Relaxed structures: K5Ca2Bi3

Films of K5Ca2Bi3 with (100) faces were cut to different thicknesses. Each has the bulk's composition, and bare surfaces. Indices refer to the conventional cell of the ordered crystal (I4/mmm). The in-plane lattice was held at the bulk's, and all atoms relaxed.

The (100) surface of K5Ca2Bi3 (I4/mmm), 5.7 Å film, relaxed in PBE (Quantum ESPRESSO):
20
Lattice="26.2914 0 0 0 5.6656 0 0 0 15.8348" pbc="T T F"
K 0 2.833 3.657
K 3.453 0 4.66
K 22.839 0 4.66
Bi 0 0 5.758
Bi 5.408 2.833 6.062
Bi 20.883 2.833 6.062
Ca 6.686 0 6.764
Ca 19.606 0 6.764
K 1.991 2.833 7.245
K 24.3 2.833 7.245
K 11.155 0 8.59
K 15.137 0 8.59
Ca 6.46 2.833 9.07
Ca 19.831 2.833 9.07
Bi 7.738 0 9.773
Bi 18.554 0 9.773
Bi 13.146 2.833 10.076
K 9.693 2.833 11.175
K 16.598 2.833 11.175
K 13.146 0 12.178

The (100) surface of K5Ca2Bi3 (I4/mmm), 8.5 Å film, relaxed in PBE (Quantum ESPRESSO):
30
Lattice="26.2914 0 0 0 5.6656 0 0 0 18.6696" pbc="T T F"
K 11.087 0 5.928
K 15.204 0 5.928
K 2.827 0 6.046
K 23.464 0 6.046
Bi 5.046 2.833 6.473
Bi 21.245 2.833 6.473
Ca 6.476 0 6.833
Ca 19.815 0 6.833
Bi 13.146 2.833 6.77
K 0 2.833 7.094
Bi 0 0 9.335
Bi 8.403 0 9.335
K 13.146 0 9.335
Bi 17.889 0 9.335
K 2.918 2.833 9.335
Ca 6.722 2.833 9.335
K 10.619 2.833 9.335
K 15.672 2.833 9.335
Ca 19.57 2.833 9.335
K 23.374 2.833 9.335
K 0 2.833 11.575
Ca 6.476 0 11.837
Ca 19.815 0 11.837
Bi 13.146 2.833 11.9
Bi 5.046 2.833 12.197
Bi 21.245 2.833 12.197
K 2.827 0 12.623
K 23.464 0 12.623
K 11.087 0 12.742
K 15.204 0 12.742

The (100) surface of K5Ca2Bi3 (I4/mmm), 11.3 Å film, relaxed in PBE (Quantum ESPRESSO):
40
Lattice="26.2914 0 0 0 5.6656 0 0 0 21.5044" pbc="T T F"
K 2.888 0 6.041
K 23.404 0 6.041
K 11.077 0 6.218
K 15.214 0 6.218
K 0 2.833 6.388
Bi 5.13 2.833 6.473
Bi 21.161 2.833 6.473
Ca 6.524 0 6.852
Ca 19.767 0 6.852
Bi 13.146 2.833 7.096
Bi 0 0 8.565
K 2.614 2.833 9.068
K 23.677 2.833 9.068
Bi 8.354 0 9.412
Bi 17.937 0 9.412
Ca 6.624 2.833 9.388
Ca 19.667 2.833 9.388
K 10.556 2.833 9.487
K 15.736 2.833 9.487
K 13.146 0 9.556
K 0 2.833 11.949
K 2.59 0 12.018
K 23.702 0 12.018
Ca 6.521 0 12.117
Ca 19.77 0 12.117
Bi 4.791 2.833 12.092
Bi 21.5 2.833 12.092
K 10.531 0 12.437
K 15.76 0 12.437
Bi 13.146 2.833 12.94
Bi 0 0 14.408
Ca 6.621 2.833 14.652
Ca 19.67 2.833 14.652
Bi 8.016 0 15.032
Bi 18.276 0 15.032
K 13.146 0 15.117
K 2.068 2.833 15.287
K 24.223 2.833 15.287
K 10.258 2.833 15.463
K 16.033 2.833 15.463
